Relaxed surfaces of NiSc7I12 (R-3)

Miller indices refer to the conventional cell with roughly a = 14.7 Å, c = 9.9 Å. A slab's termination, or an adsorbate's site, needn't be the most stable one. Unless it was free, the lattice is the bulk crystal's, which may come from another functional.

A (11-20) slab (24 I, 2 Ni and 14 Sc atoms), relaxed in r2SCAN+rVV10:
40
Lattice="9.2005 0 0 1.8329 18.7731 0 0 0 22.933" pbc="T T F"
I 3.771 5.105 7.504
I 9.288 14.492 7.504
I 9.28 3.587 8.563
I 5.596 12.974 8.563
I 0.973 7.622 9.108
I 6.489 17.009 9.108
Sc 2.764 3.263 9.525
Sc 8.281 12.65 9.525
I 5.521 2.154 9.696
I 1.837 11.541 9.696
Sc 3.555 6.46 10.057
Sc 9.071 15.847 10.057
I 6.511 6.134 10.338
I 2.827 15.521 10.338
I 1.812 0.711 10.855
Sc 9.608 5.28 10.932
I 7.329 10.098 10.855
Sc 5.925 14.667 10.932
Sc 4.6 0 11.466
Ni 2.758 4.693 11.466
Sc 0.916 9.387 11.466
Ni 8.275 14.08 11.466
Sc 5.109 4.106 12.001
Sc 1.425 13.493 12.001
I 3.704 8.675 12.078
I 9.221 18.062 12.078
I 8.206 3.252 12.595
I 4.523 12.639 12.595
Sc 1.962 2.926 12.876
Sc 7.479 12.313 12.876
I 9.196 7.232 13.237
I 5.512 16.619 13.237
Sc 2.753 6.124 13.408
Sc 8.269 15.51 13.408
I 4.544 1.765 13.825
I 10.061 11.151 13.825
I 5.437 5.799 14.37
I 1.753 15.186 14.37
I 1.745 4.281 15.429
I 7.262 13.668 15.429

A (11-20) slab with CO added as an adsorbate (1 C, 24 I, 2 Ni, 1 O and 14 Sc atoms), relaxed in r2SCAN+rVV10 with the first 26 atoms held:
42
Lattice="9.2005 0 0 1.8329 18.7731 0 0 0 22.933" pbc="T T F"
I 3.771 5.105 6.254
I 9.288 14.492 6.254
I 9.28 3.587 7.313
I 5.596 12.974 7.313
I 0.973 7.622 7.858
I 6.489 17.009 7.858
Sc 2.764 3.263 8.275
Sc 8.281 12.65 8.275
I 5.521 2.154 8.446
I 1.837 11.541 8.446
Sc 3.555 6.46 8.807
Sc 9.071 15.847 8.807
I 6.511 6.134 9.088
I 2.827 15.521 9.088
I 1.812 0.711 9.605
I 7.329 10.098 9.605
Sc 9.608 5.28 9.682
Sc 5.925 14.667 9.682
Sc 4.6 0 10.216
Ni 2.758 4.693 10.216
Sc 0.916 9.387 10.216
Ni 8.275 14.08 10.216
Sc 5.109 4.106 10.751
I 3.704 8.675 10.828
Sc 1.425 13.493 10.751
I 9.221 18.062 10.828
I 8.189 3.282 11.335
I 4.524 12.642 11.348
Sc 7.48 12.313 11.627
Sc 1.95 2.895 11.663
I 9.194 7.234 11.983
I 5.509 16.625 11.991
Sc 2.753 6.124 12.158
Sc 8.268 15.511 12.158
I 4.59 1.776 12.568
I 10.063 11.152 12.574
C 1.142 1.135 13.06
I 5.438 5.806 13.118
I 1.753 15.189 13.119
O 0.757 0.327 13.746
I 1.758 4.337 14.208
I 7.263 13.67 14.179

A (11-20) slab with CO added as an adsorbate (1 C, 24 I, 2 Ni, 1 O and 14 Sc atoms), relaxed in r2SCAN+rVV10 with the first 26 atoms held:
42
Lattice="9.2005 0 0 1.8329 18.7731 0 0 0 22.933" pbc="T T F"
I 3.771 5.105 6.254
I 9.288 14.492 6.254
I 9.28 3.587 7.313
I 5.596 12.974 7.313
I 0.973 7.622 7.858
I 6.489 17.009 7.858
Sc 2.764 3.263 8.275
Sc 8.281 12.65 8.275
I 5.521 2.154 8.446
I 1.837 11.541 8.446
Sc 3.555 6.46 8.807
Sc 9.071 15.847 8.807
I 6.511 6.134 9.088
I 2.827 15.521 9.088
I 1.812 0.711 9.605
I 7.329 10.098 9.605
Sc 9.608 5.28 9.682
Sc 5.925 14.667 9.682
Sc 4.6 0 10.216
Ni 2.758 4.693 10.216
Sc 0.916 9.387 10.216
Ni 8.275 14.08 10.216
Sc 5.109 4.106 10.751
I 3.704 8.675 10.828
Sc 1.425 13.493 10.751
I 9.221 18.062 10.828
I 8.195 3.283 11.334
I 4.526 12.642 11.349
Sc 7.482 12.311 11.626
Sc 1.957 2.905 11.657
I 9.195 7.237 11.982
I 5.509 16.625 11.993
Sc 2.755 6.128 12.154
Sc 8.268 15.509 12.158
I 4.586 1.778 12.568
I 10.064 11.153 12.575
O 1.111 0.991 13.078
I 5.441 5.809 13.116
I 1.755 15.189 13.119
C 0.585 0.245 13.748
I 1.758 4.336 14.196
I 7.264 13.669 14.179

A (11-20) slab with CO added as an adsorbate (1 C, 24 I, 2 Ni, 1 O and 14 Sc atoms), relaxed in r2SCAN+rVV10 with the first 26 atoms held:
42
Lattice="9.2005 0 0 1.8329 18.7731 0 0 0 22.933" pbc="T T F"
I 3.771 5.105 6.254
I 9.288 14.492 6.254
I 9.28 3.587 7.313
I 5.596 12.974 7.313
I 0.973 7.622 7.858
I 6.489 17.009 7.858
Sc 2.764 3.263 8.275
Sc 8.281 12.65 8.275
I 5.521 2.154 8.446
I 1.837 11.541 8.446
Sc 3.555 6.46 8.807
Sc 9.071 15.847 8.807
I 6.511 6.134 9.088
I 2.827 15.521 9.088
I 1.812 0.711 9.605
I 7.329 10.098 9.605
Sc 9.608 5.28 9.682
Sc 5.925 14.667 9.682
Sc 4.6 0 10.216
Ni 2.758 4.693 10.216
Sc 0.916 9.387 10.216
Ni 8.275 14.08 10.216
Sc 5.109 4.106 10.751
I 3.704 8.675 10.828
Sc 1.425 13.493 10.751
I 9.221 18.062 10.828
I 8.21 3.245 11.337
I 4.523 12.639 11.346
Sc 1.963 2.929 11.628
Sc 7.48 12.312 11.626
I 9.158 7.222 11.951
I 5.511 16.617 11.985
Sc 2.746 6.148 12.193
Sc 8.269 15.51 12.157
I 4.544 1.762 12.573
I 10.062 11.144 12.578
I 5.47 5.76 13.119
I 1.752 15.182 13.122
C 2.735 7.598 14.087
I 1.728 4.242 14.188
I 7.262 13.666 14.179
O 2.741 8.267 14.995

A (11-20) slab (48 I, 4 Ni and 28 Sc atoms), relaxed in r2SCAN+rVV10:
80
Lattice="9.2005 0 0 1.8329 18.7731 0 0 0 30.3501" pbc="T T F"
I 3.751 5.088 7.528
I 9.267 14.475 7.528
I 9.276 3.593 8.591
I 5.592 12.979 8.591
I 0.962 7.598 9.1
I 6.478 16.985 9.1
Sc 2.753 3.26 9.576
Sc 8.27 12.647 9.576
I 5.524 2.166 9.674
I 1.84 11.553 9.674
Sc 3.538 6.445 10.077
Sc 9.054 15.831 10.077
I 6.49 6.14 10.347
I 2.806 15.526 10.347
I 1.827 0.711 10.814
I 7.344 10.097 10.814
Sc 9.613 5.273 10.967
Sc 5.929 14.66 10.967
Sc 4.611 0.004 11.425
Sc 0.927 9.39 11.425
Ni 2.756 4.691 11.534
Ni 8.272 14.077 11.534
Sc 5.104 4.093 11.982
I 3.723 8.691 11.986
Sc 1.42 13.479 11.982
I 9.24 18.078 11.986
I 8.206 3.287 12.597
I 4.522 12.673 12.597
Sc 1.956 2.857 12.944
Sc 7.473 12.244 12.944
I 9.181 7.238 13.187
I 5.498 16.624 13.187
Sc 2.757 6.21 13.45
Sc 8.273 15.596 13.45
I 4.622 1.783 13.765
I 10.139 11.169 13.765
I 5.502 5.82 14.392
I 1.818 15.207 14.392
I 0.948 0.429 14.835
I 6.464 9.815 14.835
I 1.811 4.265 15.515
I 7.328 13.651 15.515
I 2.773 8.259 15.958
I 8.29 17.646 15.958
I 7.337 2.911 16.585
I 3.653 12.297 16.585
Sc 5.518 7.87 16.9
Sc 1.835 17.256 16.9
I 8.294 6.842 17.163
I 4.61 16.229 17.163
Sc 0.802 1.836 17.406
Sc 6.319 11.223 17.406
I 3.753 1.406 17.753
I 9.269 10.793 17.753
Sc 6.855 0.6 18.368
I 4.552 5.388 18.364
Sc 3.171 9.987 18.368
I 10.069 14.775 18.364
Ni 0.003 0.003 18.816
Ni 5.519 9.389 18.816
Sc 7.348 4.69 18.925
Sc 3.665 14.076 18.925
Sc 7.862 8.806 19.383
Sc 4.179 18.193 19.383
I 0.931 3.983 19.536
I 6.448 13.369 19.536
I 1.785 7.94 20.003
I 7.302 17.327 20.003
Sc 4.738 7.635 20.273
Sc 10.254 17.022 20.273
I 6.435 2.527 20.677
I 2.751 11.914 20.677
Sc 9.205 1.433 20.774
Sc 5.522 10.82 20.774
I 7.313 6.482 21.25
I 3.63 15.868 21.25
I 2.683 1.1 21.759
I 8.2 10.487 21.759
I 4.525 8.992 22.822
I 10.041 18.378 22.822

A (10-10) slab (72 I, 6 Ni and 42 Sc atoms), relaxed in r2SCAN+rVV10:
120
Lattice="17.9368 0 0 6.5996 16.6786 0 0 0 31.4517" pbc="T T F"
I 3.311 6.418 7.519
I 15.579 14.757 7.519
I 12.263 0.3 8.579
I 6.595 8.639 8.579
I 6.581 4.579 9.088
I 18.849 12.918 9.088
Sc 9.516 0.07 9.568
Sc 3.848 8.409 9.568
I 6.56 0.493 9.705
I 18.828 8.832 9.705
Sc 3.768 5.121 10.08
Sc 16.036 13.46 10.08
I 18.883 4.737 10.418
I 13.214 13.077 10.418
I 9.906 2.77 10.73
I 22.174 11.109 10.73
Sc 6.516 6.966 10.931
Sc 18.784 15.305 10.931
Sc 7.057 2.828 11.402
Sc 19.325 11.167 11.402
Ni 4.183 7.019 11.532
Ni 16.451 15.358 11.532
I 13.269 5.023 11.752
I 7.6 13.362 11.752
I 4.179 2.904 12.031
Sc 19.704 7.054 12.021
I 16.447 11.243 12.031
Sc 14.036 15.393 12.021
I 13.214 0.925 12.496
I 7.545 9.265 12.496
I 16.56 7.204 12.752
I 10.892 15.544 12.752
Sc 10.281 0.659 12.906
Sc 4.612 8.998 12.906
I 7.571 5.203 13.056
I 19.84 13.542 13.056
I 16.535 3.093 13.376
Sc 4.582 5.544 13.444
I 10.866 11.432 13.376
Sc 16.85 13.883 13.444
I 7.496 1.146 13.774
Sc 13.797 6.95 13.81
I 19.765 9.485 13.774
Sc 8.128 15.289 13.81
I 10.861 7.397 13.996
I 23.129 15.737 13.996
Sc 13.739 3.597 14.273
Sc 8.07 11.936 14.273
I 19.716 5.395 14.453
I 14.047 13.734 14.453
I 10.856 3.264 14.69
I 5.187 11.603 14.69
I 1.898 1.296 15.012
I 14.166 9.635 15.012
Sc 16.559 5.473 15.174
Sc 10.89 13.812 15.174
I 5.193 7.544 15.482
I 17.462 15.883 15.482
Sc 16.992 1.39 15.726
Ni 14.158 5.56 15.726
Sc 11.323 9.729 15.726
Ni 8.489 13.899 15.726
I 5.185 3.575 15.969
I 17.454 11.914 15.969
Sc 11.757 5.646 16.277
Sc 6.088 13.985 16.277
I 14.15 1.484 16.44
I 8.481 9.823 16.44
I 17.46 7.855 16.762
I 11.791 16.194 16.762
I 8.6 5.724 16.998
I 20.868 14.063 16.998
Sc 14.577 7.522 17.178
Sc 8.908 15.862 17.178
I 17.455 3.722 17.456
I 11.786 12.061 17.456
Sc 14.519 4.169 17.641
Sc 8.85 12.508 17.641
I 8.551 1.634 17.678
I 20.819 9.973 17.678
Sc 5.797 5.575 18.007
Sc 18.065 13.915 18.007
I 11.781 8.026 18.076
I 24.049 16.366 18.076
I 2.807 5.916 18.396
I 15.075 14.256 18.396
Sc 5.766 2.121 18.545
Sc 18.035 10.46 18.545
I 11.755 3.915 18.7
I 6.087 12.254 18.7
I 2.833 1.854 18.956
I 15.102 10.194 18.956
Sc 8.611 4.066 19.431
I 6.2 8.215 19.421
Sc 20.88 12.405 19.431
I 18.468 16.555 19.421
I 15.047 6.096 19.699
I 9.378 14.436 19.699
Ni 6.196 4.1 19.92
Ni 18.464 12.439 19.92
Sc 3.322 8.291 20.05
Sc 15.59 16.631 20.05
Sc 3.863 4.153 20.52
Sc 16.131 12.492 20.52
I 6.141 0.01 20.722
I 18.409 8.349 20.722
I 9.433 6.382 21.034
I 21.701 14.721 21.034
Sc 6.611 5.998 21.372
Sc 18.879 14.338 21.372
I 9.487 2.287 21.747
I 21.755 10.626 21.747
Sc 6.531 2.71 21.884
Sc 18.799 11.049 21.884
I 3.798 6.54 22.363
I 16.066 14.88 22.363
I 3.784 2.48 22.873
I 16.052 10.819 22.873
I 7.068 4.701 23.932
I 19.336 13.041 23.932
